Relaxed structures: amorphous Al77La23 oxynitride with 24% N

A learned potential made each cell by melting and quenching, and DFT then relaxed it at 0 K.

A cell of the glass, with its volume free (Al34La10N14O45), relaxed in r2SCAN+rVV10:
103
Lattice="10.9502 0 0 0 10.9502 0 0 0 10.9502" pbc="T T T"
Al 5.299 8.254 0.079
O 1.668 0.301 0.466
O 8.853 5.938 0.756
Al 5.214 3.613 0.871
N 7.031 3.976 0.954
Al 3.241 1.008 1.07
O 10.841 3.003 1.087
Al 7.109 5.817 1.075
O 8.102 1.639 1.249
Al 1.593 3.455 1.239
O 1.498 5.218 1.444
La 10.41 0.569 1.533
O 4.196 7.863 1.471
N 8.841 9.602 1.599
O 4.144 10.656 1.732
O 5.409 2.123 1.817
O 4.291 4.755 1.798
La 1.372 7.427 2.022
O 2.598 2.344 2.096
La 6.556 10.764 2.08
Al 7.107 2.647 2.35
Al 4.662 6.342 2.385
Al 3.922 9.239 2.656
N 6.475 6.417 2.817
La 9.662 4.875 2.885
O 10.258 7.101 2.869
Al 9.397 8.675 3.028
O 2.378 9.163 3.362
O 5.371 9.197 3.582
O 10.436 1.703 3.75
O 7.283 3.724 3.733
O 3.527 6.521 3.668
O 7.318 1.303 3.832
O 10.702 9.676 3.787
Al 6.554 7.995 3.906
La 3.481 3.621 3.993
O 0.695 4.349 4.269
N 8.141 8.76 4.333
Al 6.846 5.35 4.467
Al 1.175 9.119 4.633
O 4.826 1.886 4.787
Al 0.442 2.62 4.87
Al 6.449 2.548 4.951
N 8.641 5.574 5.049
O 1.364 7.332 5.056
La 9.078 0.348 5.156
Al 3.176 6.947 5.34
O 5.597 4.329 5.37
O 6.503 7.01 5.44
O 2.068 2.273 5.475
Al 1.085 5.595 5.52
Al 8.443 7.35 5.485
N 2.884 5.214 6.047
O 1.582 10.112 5.961
La 3.739 0.508 6.239
O 4.127 8.122 6.155
O 10.43 2.634 6.338
O 7.323 2.284 6.464
Al 4.529 4.617 6.834
O 0.1 5.375 6.918
Al 5.53 7.43 6.93
O 9.16 8.065 6.887
La 8.867 4.213 6.995
N 8.542 0.078 7.632
O 4.073 3.048 7.673
La 1.577 3.452 7.679
Al 1.487 9.746 7.656
Al 7.057 1.157 7.859
N 5.432 5.834 7.862
Al 8.254 9.227 7.877
O 1.933 8.088 8.029
N 6.523 8.525 8.019
N 5.348 0.461 8.073
O 2.499 0.042 8.308
O 10.885 9.815 8.399
La 10.699 7.257 8.528
Al 10.049 0.377 8.804
O 8.395 5.869 8.832
Al 5.546 9.839 9.033
N 0.393 1.731 9.145
Al 4.86 2.157 9.121
Al 7.202 7.152 9.173
O 6.767 2.154 9.364
Al 2.79 7.69 9.473
O 8.631 8.405 9.525
Al 4.929 5.473 9.567
N 0.053 5.068 9.694
O 3.209 5.961 9.71
O 4.172 8.73 9.709
Al 1.959 0.875 9.756
O 9.1 3.382 9.95
O 4.877 3.784 10.11
Al 10.918 3.185 10.213
Al 9.254 5.152 10.203
O 9.266 0.116 10.344
O 3.653 1.442 10.306
O 1.914 3.58 10.456
Al 1.657 5.439 10.542
N 6.094 6.609 10.628
O 1.446 7.385 10.635
Al 7.74 2.652 10.755
Al 8.324 9.629 10.815
N 6.425 9.694 10.751

A cell of the glass, with its volume free (Al34La10N14O45), relaxed in r2SCAN+rVV10:
103
Lattice="10.9716 0 0 0 10.9716 0 0 0 10.9716" pbc="T T T"
O 5.858 8.51 0.041
Al 2.396 10.837 0.047
Al 5.205 6.837 0.131
Al 5.319 1.638 0.381
O 9.143 8.073 0.379
Al 7.594 8.967 0.409
O 0.638 2.939 0.505
O 0.46 5.754 0.772
La 6.914 4.375 1.124
O 5.53 10.902 1.16
O 9.208 0.668 1.269
O 4.983 3.009 1.415
Al 9.993 4.86 1.43
La 10.362 9.745 1.654
O 2.574 10.614 1.822
La 2.729 5.999 1.88
O 5.296 6.347 1.86
O 8.914 3.351 1.953
O 7.757 9.269 2.145
Al 0.835 2.977 2.285
Al 4.255 10.872 2.373
O 2.435 3.693 2.472
Al 8.785 1.736 2.553
O 8.961 5.809 2.65
Al 3.986 2.969 2.823
O 7.094 1.194 2.896
Al 6.773 10.4 2.968
O 10.829 4.238 3.142
N 0.616 1.441 3.244
O 5.117 9.65 3.321
Al 2.138 0.556 3.373
N 3.881 1.28 3.534
O 7.113 4.338 3.67
Al 8.955 4.084 3.768
O 1.809 6.312 3.831
O 10.912 9.176 3.821
La 6.458 6.84 3.951
O 4.411 4.155 4.07
La 10.519 6.864 4.246
N 9.068 2.141 4.367
O 2.493 10.103 4.357
Al 7.453 1.382 4.703
O 7.329 10.523 4.691
Al 4.072 9.407 4.774
Al 10.779 1.687 4.905
Al 5.931 3.888 4.882
O 8.257 7.494 5.138
La 2.294 4.508 5.245
O 4.41 7.742 5.178
Al 0.979 9.684 5.247
Al 4.38 1.347 5.425
N 6.064 2.207 5.577
O 9.078 4.688 5.592
O 6.199 5.201 6.022
N 0.423 0.337 6.084
O 2.957 2.203 6.057
O 0.404 3.02 6.065
N 4.738 10.533 6.064
N 1.66 8.286 6.155
Al 6.575 10.296 6.231
O 0.365 5.882 6.429
Al 3.235 7.404 6.49
Al 10.458 4.387 6.701
Al 7.754 4.952 6.833
Al 8.355 7.849 6.855
Al 1.644 1.453 7.033
O 3.293 5.706 6.985
Al 0.53 7.522 7.302
O 7 8.918 7.286
N 7.474 0.479 7.384
Al 6.625 2.117 7.465
N 9.925 8.42 7.596
Al 3.986 10.094 7.708
O 8.068 6.38 7.774
O 2.825 0.388 7.999
N 7.552 3.606 8.036
O 3.648 8.347 7.989
La 9.854 10.823 7.95
O 5.041 2.248 8.208
O 10.297 4.437 8.442
La 5.076 4.81 8.515
Al 6.973 10.174 8.643
O 1.346 2.161 8.749
O 5.264 10.221 8.936
Al 3.489 1.862 9.023
O 1.17 7.198 8.97
Al 8.955 3.508 9.256
O 3.406 3.599 9.538
Al 2.805 7.788 9.491
N 9.555 1.797 9.584
La 9.572 6.747 9.62
La 1.527 4.713 9.753
N 7.955 10.242 10.119
Al 0.286 1.757 10.204
O 6.322 5.755 10.3
N 3.519 6.441 10.459
O 3.103 9.276 10.494
N 3.828 0.899 10.581
Al 4.813 9.991 10.609
O 0.705 0.076 10.693
Al 8.339 0.976 10.673
O 9.039 4.656 10.749
O 6.943 2.059 10.868

A cell of the glass, with its volume free (Al32La10N14O42), relaxed in r2SCAN+rVV10:
98
Lattice="10.8411 0 0 0 10.8411 0 0 0 10.8411" pbc="T T T"
O 3.605 0.908 0.061
Al 7.964 1.837 0.101
Al 0.106 1.527 0.29
N 0.961 10.639 0.291
O 8.017 10.735 0.455
La 1.886 7.742 0.693
O 10.285 7.826 0.715
Al 2.561 0.096 1.223
O 1.301 5.493 1.203
O 4.222 6.995 1.194
La 6.899 5.037 1.606
O 5.734 0.604 1.7
O 7.743 2.473 1.862
O 3.263 9.513 1.919
Al 7.046 10.337 1.945
O 10.331 1.486 1.969
O 9.321 4.755 1.965
O 5.186 3.451 2.079
La 10.131 9.72 2.077
La 3.009 4.013 2.218
O 6.533 8.755 2.276
Al 9.523 3.061 2.48
Al 0.115 5.175 2.481
Al 5.184 7.662 2.54
O 2.437 1.213 2.617
Al 5.993 2.084 2.691
O 1.195 8.469 3.039
N 0.616 3.504 3.077
O 8.15 10.708 3.234
N 6.168 6.33 3.426
Al 0.936 1.77 3.529
Al 2.793 8.962 3.536
O 9.588 8.272 3.879
O 0.306 5.998 4.029
Al 3.432 1.151 4.176
O 9.104 2.818 4.22
N 4.13 7.896 4.171
O 10.705 0.478 4.277
Al 8.991 0.988 4.289
N 5.176 1.65 4.277
O 3.469 4.824 4.3
Al 0.309 7.686 4.437
Al 4.685 6.095 4.517
La 7.56 8.114 4.622
O 3.205 10.294 4.686
N 2.114 2.043 5.142
O 6.064 9.84 5.438
La 0.556 4.125 5.497
Al 4.444 9.209 5.494
Al 6.131 0.784 5.57
O 6.896 4.201 5.617
N 7.907 1.22 5.742
O 1.395 8.289 5.678
Al 8.207 3.099 5.814
O 4.877 6.019 6.281
La 1.212 10.704 6.331
La 3.97 3.335 6.392
O 9.191 9.433 6.458
O 10.003 6.779 6.848
Al 6.31 5.198 6.917
Al 8.812 0.199 6.956
O 5.35 1.318 7.079
N 9.316 3.715 7.247
O 1.946 4.793 7.237
O 3.928 9.119 7.156
O 10.324 1.119 7.272
La 2.677 7.064 7.385
O 7.523 6.147 7.744
Al 9.799 8.344 7.709
Al 9.207 5.499 7.775
O 5.678 4.052 8.009
Al 9.398 2.179 8.412
O 0.485 9.021 8.36
O 1.993 0.611 8.528
N 8.073 0.675 8.534
Al 6.288 1.062 8.518
Al 4.543 9.092 8.889
O 3.545 3.029 8.997
Al 6.988 7.167 9.139
N 5.214 7.412 9.084
N 8.478 8.404 9.136
O 9.978 5.864 9.371
Al 1.457 10.025 9.429
N 5.79 10.319 9.508
Al 5.167 3.544 9.565
La 1.098 4.573 9.617
Al 7.716 10.028 9.607
Al 2.659 1.734 9.669
O 2.678 6.253 9.741
O 2.919 9.049 9.678
N 6.246 2.132 10.114
N 9.594 2.358 10.227
Al 4.393 6.41 10.335
Al 9.218 7.129 10.393
O 5.031 4.839 10.688
O 7.597 6.461 10.679
Al 5.316 0.689 10.832
O 1.521 2.558 10.756

A cell of the glass, with its volume free (Al34La10N14O45), relaxed in r2SCAN+rVV10:
103
Lattice="10.8495 0 0 0 10.8495 0 0 0 10.8495" pbc="T T T"
O 3.565 10.579 0.219
Al 6.843 7.57 0.259
Al 1.159 8.205 0.325
O 0.705 9.913 0.676
O 3.637 5.84 0.753
N 5.247 8.197 0.827
O 7.737 10.405 0.988
O 5.769 1.943 1.089
O 1.465 3.418 1.334
N 10.798 7.223 1.34
Al 3.033 4.321 1.419
Al 9.569 5.895 1.431
O 7.402 4.074 1.53
O 8.019 7.009 1.629
O 9.936 1.507 1.843
Al 4.014 7.22 1.789
O 2.443 8.062 1.788
La 1.582 0.994 1.998
La 9.603 9.696 2.131
Al 5.987 3.341 2.196
La 5.705 10.605 2.177
O 4.28 3.74 2.49
Al 1.254 7.065 2.653
O 10.022 4.77 2.799
Al 0.835 4.072 2.868
N 2.019 5.436 3.012
O 6.486 8.607 3.346
O 4.474 6.699 3.43
Al 7.71 7.421 3.373
La 8.681 2.494 3.517
O 0.394 10.464 3.527
O 3.77 1.242 3.773
O 4.029 9.422 3.753
O 7.335 0.583 3.936
O 1.186 2.796 4.035
Al 4.438 2.865 4.028
N 6.27 3.158 4.017
O 9.034 8.344 4.186
Al 3.259 5.713 4.3
O 0.875 7.68 4.257
Al 5.08 8.154 4.286
O 7.633 6.066 4.46
Al 0.748 9.34 4.791
Al 3.687 10.684 4.89
O 3.548 4.042 5.009
La 10.044 6.089 5.242
Al 6.722 0.552 5.626
Al 1.971 3.303 5.638
O 2.112 10.157 5.648
Al 6.775 3.628 5.76
O 8.653 3.619 5.774
O 3.168 6.522 5.867
O 5.707 7.765 5.851
Al 8.921 8.915 5.945
Al 6.921 6.493 6.042
O 0.381 4.101 6.127
N 4.99 10.725 6.155
O 10.655 9.194 6.288
O 2.694 1.789 6.44
N 8.047 10.419 6.551
N 6.231 2.126 6.668
Al 1.454 0.525 6.841
O 10.687 1.302 6.756
N 6.022 5.041 6.766
Al 4.015 5.375 6.936
N 8.342 7.358 6.887
Al 9.929 3.022 6.97
Al 4.533 1.451 7.061
O 2.565 4.249 7.247
O 0.306 6.502 7.353
Al 9.258 0.46 7.635
La 2.014 8.244 7.682
La 6.223 9.122 7.7
Al 0.98 4.948 7.802
O 8.687 2.157 8.025
Al 6.948 2.073 8.362
O 10.725 3.674 8.488
N 1.818 10.675 8.479
N 4.346 6.059 8.607
Al 5.92 5.168 8.684
N 4.296 1.64 8.883
O 4.27 9.381 8.889
La 9.488 7.052 9.009
O 6.84 0.493 9.204
Al 3.468 0.076 9.294
La 2.185 2.874 9.333
N 9.576 0 9.396
O 1.658 5.348 9.45
N 6.545 3.522 9.528
O 0.343 8.497 9.482
Al 0.467 10.47 9.796
Al 3.154 6.11 9.928
O 7.651 8.592 9.865
O 6.861 6.098 10.03
O 2.65 7.84 10.14
Al 7.972 10.35 10.107
Al 5.148 2.474 10.35
O 0.866 1.371 10.48
La 9.725 2.357 10.504
Al 4.019 8.917 10.59
Al 7.49 4.595 10.736
O 9.222 5.025 10.743
O 3.759 3.453 10.825

A cell of the glass, with its volume free (Al34La10N14O45), relaxed in r2SCAN+rVV10:
103
Lattice="11.0681 0 0 0 11.0681 0 0 0 11.0681" pbc="T T T"
O 0.503 5.119 0.001
Al 2.566 8.219 0.048
N 4.469 8.322 0.037
La 9.359 8.263 0.064
N 3.642 4.115 0.161
Al 5.234 4.937 0.317
O 8.985 4.097 0.54
Al 2.175 5.021 0.773
O 5.781 10.804 0.76
O 2.653 6.727 1.097
O 10.771 2.174 1.154
Al 10.694 3.967 1.204
N 1.8 9.339 1.318
La 5.564 1.937 1.705
N 6.296 4.31 1.657
Al 4.197 7.549 1.738
O 2.572 1.168 1.913
La 9.239 0.739 2.039
Al 8.054 3.943 2.068
O 1.35 4.087 2.091
O 7.881 9.629 2.095
Al 6.189 9.919 2.192
N 10.117 7.803 2.381
Al 0.604 8.671 2.622
Al 2.369 2.741 2.722
O 4.821 6.275 2.746
Al 2.199 10.686 2.671
O 9.676 4.691 2.801
O 4.979 8.772 2.755
N 7.704 2.302 2.93
O 3.999 3.321 3.006
Al 5.173 4.565 3.133
O 0.376 10.514 3.124
Al 9.513 6.373 3.447
Al 8.695 8.685 3.353
O 5.756 10.953 3.585
N 7.84 7.096 3.665
Al 6.112 6.81 3.964
O 1.329 8.05 4.145
O 1.606 2.336 4.23
N 2.95 10.239 4.31
O 9.954 1.527 4.415
Al 4.639 9.543 4.445
O 6.004 5.086 4.607
Al 8.28 2.147 4.739
N 9.24 9.72 4.74
Al 10.598 10.944 4.686
La 10.969 3.763 4.845
O 10.454 6.322 5.051
O 5.269 7.902 5.125
Al 5.943 0.704 5.164
O 4.94 2.106 5.337
Al 1.102 6.785 5.355
Al 1.74 9.343 5.39
O 8.469 3.774 5.46
O 1.828 5.225 5.576
N 7.546 0.943 5.883
La 2.595 1.243 5.911
Al 7.101 4.76 6.002
O 5.105 10.429 5.998
Al 8.212 10.359 6.105
N 0.641 10.716 6.125
O 7.405 6.425 6.568
Al 6.195 7.761 6.625
N 1.619 7.983 6.772
O 7.278 9.043 6.773
O 0.852 3.106 6.937
Al 5.135 2.764 6.952
La 9.339 7.687 6.985
Al 2.199 4.402 7.122
O 3.4 3.105 7.331
N 6.15 4.164 7.482
O 9.235 10.05 7.606
O 3.051 10.396 7.619
Al 4.759 10.684 7.714
Al 10.717 10.942 7.699
O 3.542 5.618 7.783
O 5.149 1.311 7.99
Al 2.303 6.81 8.07
O 5.353 7.422 8.107
Al 1.833 9.304 8.153
O 1.179 5.468 8.293
Al 5.242 5.585 8.289
O 10.055 1.331 8.398
Al 0.013 2.721 8.449
O 10.026 4.051 8.907
O 0.571 10.14 8.969
O 5.501 9.984 9.124
O 9.975 6.914 9.209
Al 10.917 5.458 9.438
O 2.212 8.003 9.39
O 1.335 2.298 9.547
La 7.71 11.017 9.474
La 7.768 3.867 9.621
La 3.594 2.327 9.653
Al 5.84 7.705 9.866
N 5.982 5.781 9.998
O 7.388 8.519 10.168
O 3.297 0.14 10.428
O 6.893 1.964 10.52
Al 4.642 10.131 10.668
La 0.871 0.452 10.935
O 9.509 10.613 10.998

A cell of the glass, with its volume free (Al34La10N14O45), relaxed in r2SCAN+rVV10:
103
Lattice="10.9727 0 0 0 10.9727 0 0 0 10.9727" pbc="T T T"
La 2.004 9.303 0.196
Al 4.546 3.883 0.317
N 5.861 7.727 0.35
O 8.569 8.889 0.424
O 2.881 7.099 0.489
N 1.009 4.649 0.708
O 9.158 3.338 0.796
O 3.468 2.514 0.94
Al 9.589 1.603 0.978
N 4.205 10.205 1.021
Al 7.392 3.104 1.083
Al 4.486 6.838 1.138
O 7.818 1.273 1.166
O 0.343 7.474 1.241
Al 1.655 6.223 1.345
Al 7.281 8.265 1.398
Al 4.005 0.953 1.491
La 9.658 5.592 1.578
N 4.787 5.123 1.747
O 10.477 1.254 2.436
Al 6.949 0.489 2.461
La 1.473 2.941 2.469
O 7.585 6.82 2.474
Al 4.868 9.365 2.525
O 6.659 9.706 2.475
O 5.422 1.376 2.565
O 7.261 4.035 2.616
O 1.521 9.486 2.627
O 4.395 7.697 2.719
Al 0.059 8.515 2.668
Al 6.28 5.594 2.863
O 2.204 5.737 3.007
O 2.994 0.858 3.096
O 9.736 9.604 3.166
Al 3.873 4.994 3.401
O 10.756 7.063 3.709
Al 9.882 0.278 3.801
O 7.798 1.368 3.848
O 9.734 3.879 3.795
Al 4.304 1.891 3.912
Al 2.518 10.25 3.857
Al 8.092 3.279 3.981
N 3.352 3.397 4.077
O 4.148 9.609 4.148
N 5.194 5.865 4.363
Al 1.267 6.367 4.44
Al 4.079 7.69 4.607
O 0.886 2.458 4.948
La 8.824 8.126 4.986
N 2.311 7.589 5.216
O 5.236 1.351 5.304
Al 10.687 3.743 5.271
O 1.042 4.887 5.347
O 1.609 10.413 5.343
Al 6.93 0.809 5.413
O 7.352 3.835 5.426
N 10.105 0.471 5.54
Al 2.389 3.462 5.72
N 7.51 10.105 5.771
Al 5.901 6.057 6.034
Al 0.836 0.967 6.076
Al 1.279 8.817 6.118
O 7.416 6.915 6.165
O 4.793 7.556 6.295
O 10.629 8.19 6.502
N 2.528 1.812 6.735
Al 8.877 0.02 6.787
Al 4.258 1.303 6.836
O 7.735 1.571 6.831
O 9.875 3.649 6.79
Al 8.149 3.33 6.881
O 3.216 4.519 6.901
O 4.47 10.622 7.319
La 6.287 8.982 7.409
O 5.609 5.323 7.64
O 1.994 8.936 7.713
La 3.019 6.723 7.818
O 0.388 0.895 7.92
O 5.019 2.423 7.968
Al 4.406 4.066 8.136
Al 3.222 10.007 8.367
Al 1.911 1.64 8.495
N 8.898 10.453 8.533
O 7.942 3.725 8.561
La 10.292 7.631 8.854
O 7.881 7.846 8.904
O 1.071 5.879 9.018
Al 10.48 0.031 9.204
La 6.784 1.518 9.273
O 1.476 3.107 9.291
O 2.619 0.304 9.415
La 10.195 3.765 9.373
O 3.924 8.759 9.407
La 6.903 5.726 9.617
N 6.369 10.271 9.736
N 3.816 4.726 9.778
Al 7.978 9.433 9.82
O 0.186 9.532 9.887
Al 1.985 4.635 10.031
O 9.202 5.747 10.302
O 10.262 1.31 10.409
Al 5.153 9.297 10.601
N 6.23 3.379 10.784
